Relaxed crystal structures

Zr2TiC3 (Immm), relaxed in r2SCAN:
{"group": "Immm", "cell": {"a": 3.25, "b": 9.733, "c": 4.609}, "sites": [["Ti", "2a", 0, 0, 0], ["Zr", "4g", 0, 0.3339, 0], ["C", "2c", 0.5, 0.5, 0], ["C", "4h", 0, 0.3408, 0.5]]}
